Relaxed surfaces of Sc6Rh2In (Immm)

Miller indices refer to the conventional cell with roughly a = 8.9 Å, b = 9.0 Å, c = 9.7 Å. A slab's termination, or an adsorbate's site, needn't be the most stable one. Unless it was free, the lattice is the bulk crystal's, which may come from another functional.

A (100) slab (6 In, 12 Rh and 36 Sc atoms, net moment 0.9 μB), relaxed in r2SCAN:
54
Lattice="8.9697 0 0 0 9.6942 0 0 0 27.4471" pbc="T T F"
Sc 4.485 3.304 7.667
Sc 4.485 6.39 7.667
Sc 2.756 0 7.816
Sc 6.213 0 7.816
Rh 4.485 1.399 9.132
Rh 4.485 8.295 9.132
Rh 2.97 4.847 9.228
Rh 6 4.847 9.228
In 0 0 9.265
In 0 4.847 9.278
Sc 1.821 2.539 9.478
Sc 7.149 2.539 9.478
Sc 1.821 7.155 9.478
Sc 7.149 7.155 9.478
Sc 4.485 3.221 11.049
Sc 4.485 6.473 11.049
Sc 2.85 0 11.15
Sc 6.119 0 11.15
Sc 1.676 4.847 11.917
Sc 7.294 4.847 11.917
Sc 0 1.668 12.01
Sc 0 8.026 12.01
Rh 1.474 0 13.724
In 4.485 0 13.724
Rh 7.496 0 13.724
Sc 2.641 2.3 13.724
Sc 6.329 2.3 13.724
Rh 0 3.517 13.724
In 4.485 4.847 13.724
Rh 0 6.177 13.724
Sc 2.641 7.394 13.724
Sc 6.329 7.394 13.724
Sc 0 1.668 15.437
Sc 0 8.026 15.437
Sc 1.676 4.847 15.53
Sc 7.294 4.847 15.53
Sc 2.85 0 16.297
Sc 6.119 0 16.297
Sc 4.485 3.221 16.398
Sc 4.485 6.473 16.398
Sc 1.821 2.539 17.969
Sc 7.149 2.539 17.969
Sc 1.821 7.155 17.969
Sc 7.149 7.155 17.969
In 0 0 18.182
In 0 4.847 18.169
Rh 2.97 4.847 18.219
Rh 6 4.847 18.219
Rh 4.485 1.399 18.315
Rh 4.485 8.295 18.315
Sc 2.756 0 19.631
Sc 6.213 0 19.631
Sc 4.485 3.304 19.781
Sc 4.485 6.39 19.781

A (101) slab (8 In, 16 Rh and 48 Sc atoms, net moment 0.7 μB), relaxed in r2SCAN:
72
Lattice="7.9417 0 0 2.189 14.805 0 0 0 27.9505" pbc="T T F"
In 7.634 5.638 7.633
Rh 4.238 2.469 8.377
Sc 2.068 4.036 8.408
Rh 9.289 10.022 8.367
Sc 7.063 11.458 8.443
Sc 6.961 2.751 8.976
Sc 2.097 7.36 8.972
Sc 3.959 10.05 9.045
Sc 5.126 0.04 9.052
Sc 2.094 0.875 9.111
Sc 5.031 5.212 9.141
Sc 7.043 8.238 9.117
Sc 2.1 12.584 9.099
Rh 1.244 2.788 10.611
Rh 2.897 5.269 10.612
Sc 7.944 5.434 10.614
Rh 6.197 10.232 10.562
Rh 7.922 12.691 10.568
Sc 5.045 12.852 10.592
In 7.573 0.3 10.677
In 4.572 7.698 10.723
Sc 9.068 10.067 10.835
Sc 4.084 2.67 10.853
Sc 7.128 2.789 12.288
Sc 2.117 7.173 12.289
Sc 4.189 10.215 12.3
Sc 7.246 14.582 12.3
Sc 1.918 0.734 12.597
Sc 5.061 5.373 12.593
Sc 6.924 8.152 12.59
Sc 2.176 12.779 12.595
Sc 7.025 11.485 13.048
Sc 1.996 4.081 13.073
Rh 7.835 5.506 13.131
Rh 4.948 12.915 13.099
In 4.509 2.367 13.984
In 1.567 9.779 13.967
Rh 6.182 6.64 14.819
Sc 6.992 0.661 14.903
Sc 4.08 8.065 14.878
Rh 3.316 14.036 14.851
Sc 7.093 3.994 15.36
Sc 1.014 6.773 15.357
Sc 4.157 11.412 15.353
Sc 6.088 14.172 15.355
Sc 1.886 1.931 15.651
Sc 3.958 4.973 15.662
Sc 6.889 9.357 15.663
Sc 8.96 12.369 15.651
Sc 4.949 2.079 17.115
Sc 1.991 9.476 17.098
In 1.503 4.448 17.228
Sc 6.073 6.712 17.337
Rh 3.178 6.877 17.339
Rh 4.831 9.358 17.339
In 6.444 11.846 17.274
Rh 7.82 1.914 17.389
Sc 3.22 14.099 17.359
Rh 8.284 14.26 17.383
Sc 6.974 3.908 18.834
Sc 1.044 6.934 18.81
Sc 3.982 11.271 18.839
Sc 2.116 2.095 18.906
Sc 8.891 12.106 18.899
Sc 6.164 14.367 18.851
Sc 3.978 4.786 18.979
Sc 7.056 9.395 18.975
Sc 6.954 0.688 19.507
Sc 4.007 8.11 19.542
Rh 4.727 2.124 19.584
Rh 1.837 9.677 19.574
In 6.383 6.508 20.317

A (110) slab (8 In, 16 Rh and 48 Sc atoms, net moment 5.1 μB), relaxed in r2SCAN:
72
Lattice="9.6942 0 0 0 12.582 0 0 0 27.4803" pbc="T T F"
In 4.847 9.37 7.607
In 4.847 3.461 7.676
Sc 4.847 6.399 8.22
Sc 0 0.541 8.362
Sc 2.093 4.316 8.79
Sc 7.601 4.316 8.79
Sc 2.506 10.745 8.854
Sc 7.188 10.745 8.854
Sc 3.291 1.356 9.38
Sc 6.403 1.356 9.38
Sc 1.627 7.644 9.368
Sc 8.067 7.644 9.368
Rh 4.847 11.486 9.598
Rh 0 5.356 9.791
Rh 1.379 0.09 10.41
Rh 8.315 0.09 10.41
Rh 3.466 6.307 10.391
Rh 6.228 6.307 10.391
Sc 4.847 8.832 10.533
Sc 0 2.65 10.68
Sc 4.847 3.941 10.764
Sc 0 10.249 10.778
Rh 4.847 1.123 11.633
Rh 0 7.507 11.632
Sc 3.183 11.456 11.838
Sc 6.512 11.456 11.838
Sc 1.709 5.185 11.866
Sc 7.985 5.185 11.866
Sc 2.297 8.285 12.438
Sc 7.397 8.285 12.438
Sc 2.56 1.973 12.452
Sc 7.134 1.973 12.452
Sc 0 0.006 13.065
Sc 4.847 6.287 13.064
In 4.847 3.309 13.72
In 4.847 9.571 13.716
In 0 3.322 13.764
In 0 9.584 13.76
Sc 4.847 0.305 14.415
Sc 0 6.606 14.416
Sc 2.55 4.607 15.043
Sc 7.144 4.607 15.043
Sc 2.287 10.919 15.028
Sc 7.407 10.919 15.028
Sc 1.665 1.437 15.642
Sc 8.03 1.437 15.642
Sc 3.138 7.708 15.614
Sc 6.556 7.708 15.614
Rh 4.847 5.385 15.848
Rh 0 11.769 15.847
Sc 4.847 2.644 16.702
Sc 0 8.952 16.716
Sc 4.847 10.242 16.8
Sc 0 4.06 16.947
Rh 3.468 0.221 17.07
Rh 6.226 0.221 17.07
Rh 1.381 6.585 17.089
Rh 8.313 6.585 17.089
Rh 4.847 7.536 17.689
Rh 0 1.407 17.882
Sc 3.22 5.249 18.112
Sc 6.474 5.249 18.112
Sc 1.556 11.537 18.101
Sc 8.138 11.537 18.101
Sc 2.341 2.148 18.627
Sc 7.353 2.148 18.627
Sc 2.754 8.577 18.69
Sc 6.94 8.577 18.69
Sc 4.847 12.352 19.118
Sc 0 6.493 19.26
In 0 9.432 19.805
In 0 3.522 19.874

A (111) slab (8 In, 16 Rh and 48 Sc atoms, net moment 4.4 μB), relaxed in r2SCAN:
72
Lattice="12.582 0 0 6.1875 11.5561 0 0 0 24.5366" pbc="T T F"
Rh 6.467 6.787 7.812
Rh 11.313 8.639 7.812
Sc 5.02 4.844 7.861
Sc 12.47 2.76 7.96
Sc 13.761 9.908 8.039
Sc 10.578 11.024 8.058
In 9.472 2.304 8.195
Sc 8.746 8.24 8.248
Sc 16.962 11.083 8.211
In 3.2 2.341 8.333
Sc 11.396 6.094 8.413
Sc 8.118 4.95 8.533
Sc 16.414 7.925 8.494
Sc 14.478 5.166 8.629
Sc 6.439 2.007 8.979
Rh 6.279 9.235 9.001
Sc 7.508 11.547 9.149
Rh 13.607 7.499 9.212
Rh 11.616 1.209 9.928
Rh 12.581 11.08 9.922
Sc 11.316 8.873 10.332
Sc 6.195 6.774 10.387
Sc 10.773 3.598 10.588
Sc 8.848 0.712 10.82
Sc 4.497 3.762 10.835
Sc 13.898 2.791 10.851
Sc 3.952 0.554 11.048
In 9.491 6.402 10.961
In 15.775 6.4 11.004
Sc 14.474 9.08 11.042
Sc 17.653 10.066 11.076
Sc 8.122 9.263 11.255
Sc 12.775 6.069 11.491
Rh 6.423 1.671 11.631
Sc 7.598 3.943 11.737
Rh 1.131 0.093 11.773
Sc 11.482 1.408 12.8
Rh 5.367 5.258 12.763
Rh 12.656 3.68 12.906
Sc 12.492 10.837 13.045
Sc 4.563 7.643 13.281
Sc 15.127 4.797 13.489
Sc 7.614 6.84 13.46
Sc 10.794 7.827 13.494
In 9.492 10.507 13.533
In 15.776 10.504 13.576
Sc 2.001 1.589 13.701
Sc 5.182 2.56 13.686
Sc 10.232 4.638 13.716
Sc 8.307 1.753 13.949
Sc 6.49 10.133 14.149
Sc 13.951 8.034 14.205
Rh 7.464 4.141 14.608
Rh 12.687 5.827 14.614
Rh 11.66 9.408 15.324
Sc 5.177 5.36 15.387
Rh 6.406 7.671 15.535
Sc 12.641 3.344 15.557
Sc 4.602 0.184 15.908
Sc 10.962 0.401 16.003
Sc 8.854 8.982 16.042
Sc 13.872 10.812 16.124
In 3.298 3.01 16.204
In 9.608 3.046 16.342
Sc 8.306 5.824 16.326
Sc 16.522 8.667 16.289
Sc 14.69 5.882 16.478
Sc 11.506 6.999 16.498
Sc 6.61 2.591 16.576
Sc 1.478 0.506 16.676
Rh 13.955 8.268 16.725
Rh 6.218 10.12 16.724
